Relaxed surfaces of Y2Si4Ru2Co2CaSr (P4mm)

Miller indices refer to the conventional cell with roughly a = 4.1 Å, c = 29.8 Å. A slab's termination, or an adsorbate's site, needn't be the most stable one. Unless it was free, the lattice is the bulk crystal's, which may come from another functional.

A (001) slab (2 Ca, 4 Co, 4 Ru, 8 Si, 2 Sr and 4 Y atoms, net moment 0.4 μB), relaxed in r2SCAN with the first 17 atoms held:
24
Lattice="4.0826 0 0 0 4.0826 0 0 0 42.6769" pbc="T T F"
Ca 0 0 13.96
Y 2.041 2.041 16.456
Si 0 0 17.359
Co 2.041 0 18.466
Co 0 2.041 18.466
Si 2.041 2.041 19.554
Y 0 0 20.737
Si 2.041 2.041 22.044
Ru 2.041 0 23.21
Ru 0 2.041 23.21
Si 0 0 24.375
Y 2.041 2.041 25.646
Si 0 0 26.896
Co 2.041 0 27.939
Co 0 2.041 27.939
Si 2.041 2.041 28.983
Y 0 0 30.207
Sr 0 0 7.939
Sr 2.041 2.041 11.062
Si 2.041 2.041 31.509
Ru 2.041 0 32.666
Ru 0 2.041 32.666
Si 0 0 33.847
Ca 2.041 2.041 34.948

A (101) slab (6 Ca, 12 Co, 12 Ru, 24 Si, 6 Sr and 12 Y atoms, net moment 1.7 μB), relaxed in r2SCAN with the first 28 atoms held:
72
Lattice="4.0826 0 0 0 30.5471 0 0 0 28.3237" pbc="T T F"
Si 2.041 9.906 12.068
Ru 0 11.052 12.222
Si 0 26.162 12.2
Co 2.041 27.26 12.348
Ca 2.041 13.348 12.532
Y 0 29.511 12.652
Ru 2.041 1.415 12.982
Si 0 2.568 13.138
Sr 2.041 19.584 13.373
Si 0 5.067 13.475
Co 2.041 6.101 13.614
Y 0 8.349 13.917
Y 2.041 24.995 14.102
Ru 2.041 10.779 14.245
Si 0 11.935 14.401
Co 0 26.987 14.371
Si 2.041 28.065 14.516
Si 2.041 30.533 14.849
Ru 0 1.142 15.005
Sr 0 16.045 14.955
Y 2.041 3.556 15.331
Co 0 5.828 15.637
Si 2.041 6.863 15.777
Ca 0 22.249 15.792
Si 2.041 9.36 16.114
Si 0 25.617 16.246
Ru 0 10.506 16.268
Co 2.041 26.714 16.394
Ca 0 23.911 7.493
Si 0 26.944 8.186
Co 2.041 27.734 8.583
Y 0 30.027 8.727
Ru 2.041 1.879 8.882
Si 0 3.048 8.996
Sr 2.041 20.501 9.169
Si 0 5.548 9.46
Co 2.041 6.489 9.829
Y 0 8.891 10.043
Y 2.041 25.573 10.048
Ru 2.041 11.227 10.129
Si 0 12.308 10.235
Co 0 27.602 10.411
Si 2.041 28.653 10.579
Sr 0 16.633 10.715
Si 2.041 0.56 10.806
Ru 0 1.698 10.92
Y 2.041 4.043 11.289
Co 0 6.386 11.606
Ca 0 22.856 11.729
Si 2.041 7.445 11.834
Ca 2.041 12.717 16.639
Y 0 29.051 16.692
Ru 2.041 0.859 17.071
Si 0 1.995 17.178
Si 0 4.456 17.379
Sr 2.041 18.954 17.529
Co 2.041 5.494 17.582
Y 0 7.752 17.962
Co 0 26.655 18.175
Ru 2.041 10.102 18.35
Y 2.041 24.803 18.3
Si 0 11.228 18.552
Si 2.041 27.616 18.587
Si 2.041 30.083 19.011
Ru 0 0.699 19.115
Sr 0 15.173 19.158
Y 2.041 3.086 19.271
Co 0 5.324 19.363
Si 2.041 6.134 19.804
Si 2.041 8.604 20.208
Ru 0 9.735 20.369
Ca 2.041 11.767 20.869

A (102) slab (6 Ca, 12 Co, 12 Ru, 24 Si, 6 Sr and 12 Y atoms, net moment 2.2 μB), relaxed in r2SCAN with the first 36 atoms held:
72
Lattice="4.0826 0 0 0 31.3548 0 0 0 29.7776" pbc="T T F"
Ru 0 8.907 11.92
Co 0 25.494 12.165
Si 0 2.81 12.389
Si 2.041 26.545 12.448
Ca 2.041 11.144 12.523
Co 2.041 3.817 12.661
Ca 0 20.612 12.963
Si 2.041 28.949 13.097
Y 0 6.007 13.252
Ru 0 30.075 13.401
Si 0 23.894 13.848
Ru 2.041 8.375 13.89
Y 2.041 1.072 14.035
Co 2.041 24.963 14.136
Si 0 9.501 14.194
Sr 2.041 17.219 14.162
Co 0 3.286 14.632
Y 0 27.156 14.727
Si 2.041 4.294 14.904
Sr 0 13.505 15.274
Ru 2.041 29.544 15.371
Si 2.041 6.727 15.56
Y 2.041 22.491 15.583
Si 0 30.668 15.675
Ru 0 7.843 15.861
Co 0 24.431 16.107
Si 0 1.747 16.331
Si 2.041 25.481 16.39
Ca 2.041 10.081 16.465
Co 2.041 2.754 16.603
Ca 0 19.549 16.904
Si 2.041 27.886 17.039
Y 0 4.944 17.194
Ru 0 29.012 17.342
Ru 2.041 7.312 17.832
Si 0 22.83 17.789
Y 2.041 25.036 7.721
Co 0 26.632 8.605
Si 2.041 27.703 8.579
Ca 0 21.911 8.841
Si 2.041 30.148 9.104
Ru 0 31.262 9.447
Si 0 24.885 9.971
Sr 2.041 18.51 10.133
Y 2.041 2.089 10.221
Co 2.041 26.035 10.241
Y 0 28.297 10.845
Co 0 4.409 10.898
Si 2.041 5.399 10.969
Sr 0 14.8 11.34
Ru 2.041 30.634 11.401
Si 2.041 7.818 11.599
Si 0 0.376 11.742
Y 2.041 23.507 11.652
Co 2.041 23.845 17.903
Y 2.041 31.329 17.967
Sr 2.041 15.896 18.131
Si 0 8.406 18.19
Co 0 2.232 18.517
Y 0 26.191 18.548
Si 2.041 3.268 18.736
Sr 0 12.136 19.302
Ru 2.041 28.402 19.318
Si 2.041 5.604 19.452
Si 0 29.531 19.645
Ru 0 6.67 19.887
Co 2.041 1.633 20.177
Si 0 0.687 20.251
Ca 2.041 8.686 20.644
Y 0 3.665 21.021
Ru 2.041 5.812 21.795
Si 0 6.755 22.234

A (113) slab (8 Ca, 16 Co, 16 Ru, 32 Si, 8 Sr and 16 Y atoms, net moment 1.5 μB), relaxed in r2SCAN with the first 36 atoms held:
96
Lattice="5.7736 0 0 2.8868 31.4875 0 0 0 26.3019" pbc="T T F"
Sr 5.774 18.999 11.079
Si 2.887 8.816 11.169
Si 2.887 30.415 11.342
Co 1.443 4.992 11.576
Co 4.33 4.992 11.576
Co 4.33 26.578 11.746
Co 7.217 26.578 11.746
Si 5.774 11.049 11.808
Ca 2.887 21.849 11.894
Si 2.887 1.168 11.983
Ca 2.887 12.156 12.124
Y 5.774 2.391 12.333
Y 5.774 24.249 12.581
Si 2.887 3.592 12.677
Si 2.887 25.116 12.829
Ru 1.443 9.531 12.874
Ru 4.33 9.531 12.874
Sr 5.774 15.036 12.948
Ru 4.33 31.139 13.051
Ru 7.217 31.139 13.051
Si 5.774 5.599 13.251
Si 5.774 27.227 13.433
Y 2.887 6.776 13.588
Y 2.887 28.365 13.759
Si 5.774 8.022 13.944
Sr 2.887 18.205 13.855
Si 5.774 29.621 14.118
Co 1.443 4.198 14.352
Co 4.33 4.198 14.352
Co 4.33 25.784 14.522
Co 7.217 25.784 14.522
Si 2.887 10.255 14.583
Ca 5.774 21.055 14.67
Si 5.774 0.374 14.759
Ca 5.774 11.362 14.9
Y 2.887 1.597 15.109
Si 5.774 7.175 7.851
Si 5.774 28.749 8.034
Y 2.887 8.248 8.279
Sr 2.893 20.032 8.254
Y 2.887 29.839 8.443
Si 5.774 9.414 8.525
Si 5.774 31.007 8.655
Co 1.38 5.785 9.008
Co 4.393 5.785 9.008
Si 2.888 11.917 9.034
Ca 5.775 12.757 9.127
Ca 5.777 22.752 9.18
Co 4.43 27.357 9.154
Co 7.119 27.356 9.154
Si 5.773 1.973 9.31
Y 2.887 3.146 9.659
Sr 2.892 15.722 9.808
Y 2.886 25.123 9.778
Si 5.773 4.286 9.948
Ru 1.461 10.37 10.024
Ru 4.313 10.369 10.024
Si 5.773 25.821 10.092
Ru 1.452 0.444 10.202
Ru 4.322 0.443 10.202
Si 2.887 6.391 10.546
Si 2.887 27.989 10.679
Y 5.774 7.549 10.915
Y 5.773 29.135 11.086
Y 2.884 23.392 15.24
Si 5.774 2.785 15.398
Si 5.773 24.328 15.542
Ru 1.437 8.738 15.688
Ru 4.336 8.738 15.688
Ru 4.334 30.343 15.838
Ru 7.213 30.343 15.838
Sr 2.888 14.078 15.921
Si 2.887 4.847 15.97
Si 2.886 26.518 16.145
Y 5.774 6.079 16.424
Y 5.774 27.659 16.638
Si 2.887 7.18 16.704
Sr 5.774 17.29 16.793
Co 1.509 3.365 16.921
Co 4.265 3.364 16.921
Si 2.887 28.841 16.931
Co 4.2 24.929 17.074
Co 7.347 24.928 17.073
Si 5.773 9.396 17.465
Ca 2.887 20.428 17.469
Si 5.774 31.139 17.548
Y 5.774 0.697 17.818
Ca 2.886 10.19 17.909
Si 2.887 2.02 18.094
Y 5.773 22.932 18.114
Si 2.886 23.405 18.204
Ru 1.388 7.754 18.368
Ru 4.383 7.756 18.368
Ru 4.33 29.632 18.561
Ru 7.218 29.632 18.561
Sr 5.772 12.704 18.746

A (100) slab (6 Ca, 12 Co, 12 Ru, 24 Si, 6 Sr and 12 Y atoms, net moment 1.6 μB), relaxed in r2SCAN with the first 24 atoms held:
72
Lattice="4.0826 0 0 0 30.273 0 0 0 25.6064" pbc="T T F"
Y 0 0.055 11.783
Ru 2.041 2.528 11.783
Si 0 3.693 11.783
Si 0 6.214 11.783
Co 2.041 7.257 11.783
Y 0 9.525 11.783
Ru 2.041 11.978 11.783
Si 0 13.144 11.783
Sr 0 17.291 11.783
Ca 0 23.551 11.783
Si 0 26.95 11.783
Co 2.041 28.057 11.783
Si 2.041 1.362 13.824
Ru 0 2.528 13.824
Y 2.041 4.964 13.824
Co 0 7.257 13.824
Si 2.041 8.301 13.824
Si 2.041 10.821 13.824
Ru 0 11.978 13.824
Ca 2.041 14.295 13.824
Sr 2.041 20.587 13.824
Y 2.041 26.047 13.824
Co 0 28.057 13.824
Si 2.041 29.145 13.824
Sr 0 16.393 7.176
Si 0 12.984 7.53
Ca 0 24.032 7.476
Si 0 3.609 7.614
Ru 2.041 11.871 7.604
Ru 2.041 2.435 7.657
Si 0 6.151 7.745
Si 0 27.159 7.709
Y 0 0.036 7.825
Y 0 9.543 7.859
Co 2.041 7.137 7.983
Co 2.041 27.999 7.99
Sr 2.041 20.6 9.405
Si 2.041 1.387 9.74
Ru 0 2.53 9.702
Si 2.041 10.84 9.731
Ru 0 11.987 9.677
Ca 2.041 14.189 9.668
Y 2.041 26.069 9.745
Y 2.041 4.907 9.757
Co 0 7.275 9.756
Si 2.041 8.359 9.838
Co 0 28.131 9.817
Si 2.041 29.195 9.839
Si 0 6.133 15.735
Y 0 0.143 15.843
Co 2.041 7.191 15.794
Si 0 26.89 15.798
Co 2.041 28.079 15.838
Ru 2.041 2.528 15.908
Si 0 3.668 15.863
Y 0 9.491 15.864
Ru 2.041 11.878 15.931
Ca 0 23.656 15.927
Si 0 13.016 15.97
Sr 0 17.261 16.065
Co 0 7.271 17.577
Co 0 28.21 17.579
Y 2.041 5.034 17.787
Si 2.041 8.135 17.905
Si 2.041 29.232 17.89
Si 2.041 1.467 18.003
Ru 0 2.635 17.954
Si 2.041 10.646 17.972
Ru 0 11.798 17.979
Sr 2.041 20.731 17.951
Y 2.041 26.416 17.98
Ca 2.041 13.882 18.176

A (103) slab (6 Ca, 12 Co, 12 Ru, 24 Si, 6 Sr and 12 Y atoms, net moment 3.2 μB), relaxed in r2SCAN with the first 31 atoms held:
72
Lattice="4.0826 0 0 0 32.6567 0 0 0 29.2211" pbc="T T F"
Co 2.041 24.478 11.9
Ca 2.041 9.424 12.415
Y 0 4.237 12.519
Y 2.041 31.9 12.7
Y 0 26.584 12.752
Y 2.041 21.849 13.038
Ru 2.041 6.51 13.439
Co 0 1.369 13.56
Ru 2.041 28.876 13.679
Co 0 23.712 13.792
Si 0 7.591 13.876
Si 2.041 2.336 13.952
Ca 0 18.77 13.995
Si 0 29.955 14.116
Si 2.041 24.721 14.2
Sr 2.041 15.257 14.775
Si 2.041 4.672 14.897
Si 2.041 27.029 15.134
Si 0 32.292 15.061
Ru 0 5.744 15.331
Si 0 21.92 15.269
Sr 0 11.436 15.431
Co 2.041 0.603 15.453
Ru 0 28.111 15.572
Co 2.041 22.947 15.684
Ca 2.041 7.892 16.2
Y 0 2.706 16.303
Y 0 25.052 16.536
Y 2.041 30.368 16.485
Y 2.041 20.318 16.823
Ru 2.041 4.979 17.223
Si 0 25.454 7.775
Co 2.041 25.992 8.392
Y 0 28.174 9.074
Y 2.041 23.545 9.167
Ru 2.041 30.371 9.83
Co 0 25.324 10.094
Ca 0 20.455 10.227
Si 0 31.47 10.224
Si 2.041 26.298 10.561
Sr 2.041 16.924 10.966
Si 2.041 6.207 11.135
Si 0 1.113 11.255
Si 2.041 28.615 11.367
Ru 0 7.226 11.538
Si 0 23.452 11.469
Sr 0 13.188 11.685
Co 2.041 1.94 11.797
Ru 0 29.688 11.762
Co 0 32.515 17.307
Co 0 22.347 17.394
Ru 2.041 27.29 17.492
Si 2.041 0.82 17.703
Si 0 6.047 17.698
Ca 0 17.085 17.703
Si 0 28.371 17.888
Si 2.041 23.11 18.01
Sr 2.041 13.491 18.522
Si 2.041 3.114 18.671
Si 0 30.735 18.678
Si 2.041 25.484 19.006
Co 2.041 31.689 19.13
Ru 0 4.148 19.181
Sr 0 9.615 19.241
Ru 0 26.595 19.407
Y 0 1.091 20.096
Y 2.041 28.86 20.145
Ca 2.041 6.106 20.156
Co 0 31.105 20.827
Ru 2.041 3.213 21.035
Si 2.041 31.617 21.414
Si 0 4.095 21.529

A (112) slab (8 Ca, 16 Co, 16 Ru, 32 Si, 8 Sr and 16 Y atoms, net moment 2.7 μB), relaxed in r2SCAN with the first 36 atoms held:
96
Lattice="5.7736 0 0 0 30.8187 0 0 0 26.4935" pbc="T T F"
Si 2.887 0.257 11.164
Sr 2.887 16.444 11.313
Si 0 2.546 11.601
Ru 1.443 10.954 11.735
Ru 4.33 10.954 11.735
Y 2.887 3.795 11.839
Sr 0 19.682 11.93
Co 1.443 27.29 11.912
Co 4.33 27.29 11.912
Si 0 5.022 12.073
Si 2.887 7.072 12.464
Ca 2.887 22.593 12.485
Y 0 8.275 12.693
Ru 1.443 1.132 12.8
Ru 4.33 1.132 12.8
Si 2.887 9.548 12.936
Y 0 25.045 12.953
Si 2.887 25.932 13.122
Si 0 11.83 13.371
Si 0 28.088 13.533
Ca 2.887 12.96 13.587
Co 1.443 5.777 13.686
Co 4.33 5.777 13.686
Y 2.887 29.251 13.755
Si 0 30.534 14
Sr 0 15.903 14.148
Si 2.887 2.005 14.436
Ru 1.443 10.414 14.571
Ru 4.33 10.414 14.571
Y 0 3.254 14.675
Co 1.443 26.749 14.747
Co 4.33 26.749 14.747
Sr 2.887 19.141 14.766
Si 2.887 4.481 14.909
Si 0 6.532 15.3
Ca 0 22.053 15.321
Si 0 12.911 7.741
Ca 2.887 13.928 7.801
Si 0 29.104 8.024
Co 1.405 6.791 8.333
Co 4.369 6.791 8.333
Sr 0 16.783 8.275
Y 2.887 30.228 8.331
Si 0 0.587 8.439
Si 2.887 3.087 8.85
Ru 1.536 11.577 8.902
Ru 4.237 11.577 8.902
Sr 2.887 20.207 8.967
Y 0 4.265 9.137
Si 2.887 5.439 9.3
Co 1.343 27.822 9.27
Co 4.43 27.822 9.27
Ca 0 23.194 9.719
Si 0 7.733 9.775
Ru 1.435 1.657 9.892
Ru 4.339 1.657 9.892
Y 2.887 8.89 9.902
Si 0 10.172 10.031
Y 2.887 25.658 10.089
Si 0 26.374 10.338
Si 2.887 12.502 10.606
Ca 0 13.497 10.733
Si 2.887 28.6 10.722
Co 1.444 6.317 10.875
Co 4.33 6.317 10.875
Y 0 29.774 11.03
Y 2.887 7.803 15.487
Ru 1.436 0.596 15.654
Ru 4.337 0.596 15.654
Si 0 8.975 15.733
Y 2.887 24.435 15.679
Si 0 25.376 15.892
Si 2.887 11.209 16.289
Si 2.887 27.615 16.3
Co 1.442 5.22 16.516
Co 4.332 5.22 16.516
Ca 0 12.337 16.484
Y 0 28.805 16.694
Si 2.887 29.996 16.847
Sr 2.887 15.219 17.139
Si 0 1.482 17.323
Ru 1.363 9.805 17.438
Ru 4.411 9.805 17.438
Co 1.57 26.122 17.363
Co 4.203 26.122 17.363
Y 2.887 2.596 17.47
Si 0 3.881 17.568
Sr 0 18.603 17.735
Si 2.887 6.113 17.957
Y 0 7.212 18.156
Ca 2.887 21.686 18.182
Ru 1.455 0.07 18.423
Ru 4.319 0.07 18.423
Si 2.887 8.435 18.528
Y 0 24.225 18.576
Si 2.887 24.722 18.624

A (112) slab (8 Ca, 16 Co, 16 Ru, 32 Si, 8 Sr and 16 Y atoms, net moment 2.4 μB), relaxed in r2SCAN with the first 36 atoms held:
96
Lattice="5.7736 0 0 0 30.8187 0 0 0 26.3518" pbc="T T F"
Si 2.887 9.548 11.008
Y 0 25.045 11.025
Si 2.887 25.932 11.194
Si 0 11.83 11.443
Si 0 28.088 11.605
Ca 2.887 12.96 11.659
Co 1.443 5.777 11.758
Co 4.33 5.777 11.758
Y 2.887 29.251 11.827
Si 0 30.534 12.071
Sr 0 15.903 12.22
Si 2.887 2.005 12.508
Ru 1.443 10.414 12.642
Ru 4.33 10.414 12.642
Y 0 3.254 12.746
Sr 2.887 19.141 12.837
Co 1.443 26.749 12.819
Co 4.33 26.749 12.819
Si 2.887 4.481 12.98
Si 0 6.532 13.371
Ca 0 22.053 13.393
Y 2.887 7.734 13.601
Ru 1.443 0.591 13.708
Ru 4.33 0.591 13.708
Si 0 9.007 13.844
Y 2.887 24.504 13.86
Si 0 25.391 14.029
Si 2.887 11.289 14.279
Si 2.887 27.547 14.441
Ca 0 12.419 14.494
Co 1.443 5.236 14.594
Co 4.33 5.236 14.594
Y 0 28.71 14.662
Si 2.887 29.994 14.907
Sr 2.887 15.362 15.056
Si 0 1.464 15.344
Ca 0 23.484 7.661
Si 0 7.607 7.851
Ru 1.428 1.632 8.069
Ru 4.346 1.632 8.069
Y 2.887 25.903 8.137
Y 2.887 8.723 8.182
Si 0 9.895 8.33
Si 0 26.367 8.424
Si 2.887 12.453 8.602
Ca 0 13.263 8.591
Si 2.887 28.703 8.914
Y 0 29.91 9.038
Co 1.381 6.329 9.149
Co 4.393 6.329 9.149
Sr 2.887 16.147 9.106
Si 2.887 0.245 9.2
Si 0 2.532 9.649
Ru 1.462 10.993 9.728
Ru 4.311 10.993 9.728
Y 2.887 3.644 9.821
Sr 0 19.686 9.791
Co 1.427 27.317 9.972
Co 4.347 27.317 9.972
Si 0 4.916 10.225
Ca 2.887 22.669 10.394
Si 2.887 7.085 10.621
Ru 1.447 1.127 10.858
Ru 4.327 1.127 10.858
Y 0 8.267 10.871
Y 2.887 2.736 15.472
Ru 1.435 9.898 15.513
Ru 4.339 9.898 15.513
Si 0 3.921 15.725
Co 1.457 26.198 15.65
Co 4.316 26.198 15.65
Sr 0 18.493 15.805
Si 2.887 6.094 16.117
Ca 2.887 21.458 16.274
Y 0 7.341 16.505
Ru 1.446 0.051 16.611
Ru 4.328 0.051 16.611
Si 2.887 8.459 16.678
Y 0 23.972 16.652
Si 2.887 24.58 16.694
Co 1.504 4.688 17.187
Co 4.269 4.688 17.187
Si 0 10.753 17.209
Si 0 27.073 17.272
Y 2.887 28.301 17.368
Ca 2.887 11.61 17.569
Si 0 29.431 17.663
Si 2.887 1.151 18.032
Sr 0 14.432 18.034
Co 1.581 25.72 18.144
Co 4.192 25.72 18.144
Y 0 2.298 18.178
Ru 1.391 9.217 18.274
Ru 4.383 9.217 18.274
Si 2.887 3.443 18.494
Sr 2.887 17.638 18.672

A (111) slab (8 Ca, 16 Co, 16 Ru, 32 Si, 8 Sr and 16 Y atoms, net moment 1.7 μB), relaxed in r2SCAN with the first 36 atoms held:
96
Lattice="5.7736 0 0 2.8868 30.4104 0 0 0 26.6969" pbc="T T F"
Sr 5.774 16.665 11.427
Ru 1.443 1.832 11.463
Ru 4.33 1.832 11.463
Sr 2.887 19.946 11.74
Co 1.443 6.539 11.912
Co 4.33 6.539 11.912
Ca 5.774 22.897 12.021
Y 2.887 25.381 12.258
Si 5.774 26.28 12.344
Ru 1.443 11.239 12.36
Ru 4.33 11.239 12.36
Si 2.887 28.465 12.552
Y 5.774 29.643 12.665
Si 5.774 0.534 12.789
Si 2.887 2.854 13.01
Y 5.774 4.12 13.131
Si 2.887 5.364 13.249
Si 5.774 7.441 13.448
Y 2.887 8.66 13.564
Si 5.774 9.95 13.687
Si 2.887 12.263 13.907
Co 4.33 27.245 13.886
Co 7.217 27.245 13.886
Ca 5.774 13.408 14.017
Ru 1.443 1.558 14.336
Ru 4.33 1.558 14.336
Sr 2.887 16.391 14.301
Sr 5.774 19.672 14.614
Co 1.443 6.265 14.785
Co 4.33 6.265 14.785
Ca 2.887 22.623 14.895
Y 5.774 25.107 15.132
Ru 1.443 10.964 15.233
Ru 4.33 10.964 15.233
Si 2.887 26.006 15.218
Si 5.774 28.191 15.426
Si 5.774 8.014 7.853
Ca 5.774 13.738 8.044
Y 2.887 9.153 8.076
Si 5.774 10.34 8.098
Si 2.887 12.947 8.152
Sr 2.887 16.615 8.333
Co 4.203 27.778 8.493
Co 7.344 27.778 8.493
Ru 1.444 2.113 8.624
Ru 4.33 2.113 8.624
Sr 5.774 20.17 8.758
Ca 2.887 23.162 9.223
Co 1.376 6.866 9.271
Co 4.397 6.866 9.271
Ru 1.462 11.576 9.38
Ru 4.312 11.576 9.38
Y 5.774 25.674 9.436
Si 2.887 26.283 9.557
Si 5.774 28.806 9.746
Y 2.887 30.153 9.784
Si 2.887 0.829 9.893
Si 5.774 3.123 10.119
Y 2.887 4.246 10.182
Si 5.774 5.547 10.466
Si 2.887 7.76 10.66
Y 5.774 8.958 10.794
Si 2.887 10.288 10.784
Si 5.774 12.546 10.999
Co 4.314 27.515 11.02
Co 7.234 27.515 11.02
Ca 2.887 13.699 11.199
Y 2.887 29.367 15.468
Si 2.887 0.282 15.686
Si 5.774 2.534 15.897
Y 2.887 3.837 15.901
Si 5.774 5.045 16.028
Si 2.887 7.249 16.222
Y 5.774 8.531 16.488
Si 2.887 9.651 16.551
Si 5.774 11.959 16.843
Co 4.353 26.961 16.785
Co 7.194 26.961 16.785
Ca 2.887 12.903 17.124
Ru 1.446 1.276 17.301
Ru 4.328 1.276 17.301
Sr 5.774 15.906 17.298
Co 1.504 5.943 17.414
Co 4.269 5.943 17.414
Sr 2.887 19.394 17.589
Ca 5.774 22.489 17.756
Si 5.774 25.569 17.984
Ru 1.398 10.565 18.061
Ru 4.376 10.565 18.061
Y 2.887 25.027 18.063
Si 2.887 28.009 18.175
Y 5.774 29.109 18.214
Si 2.887 30.316 18.448
Si 2.887 2.498 18.617
Y 5.774 3.652 18.629
Si 2.887 4.829 18.838
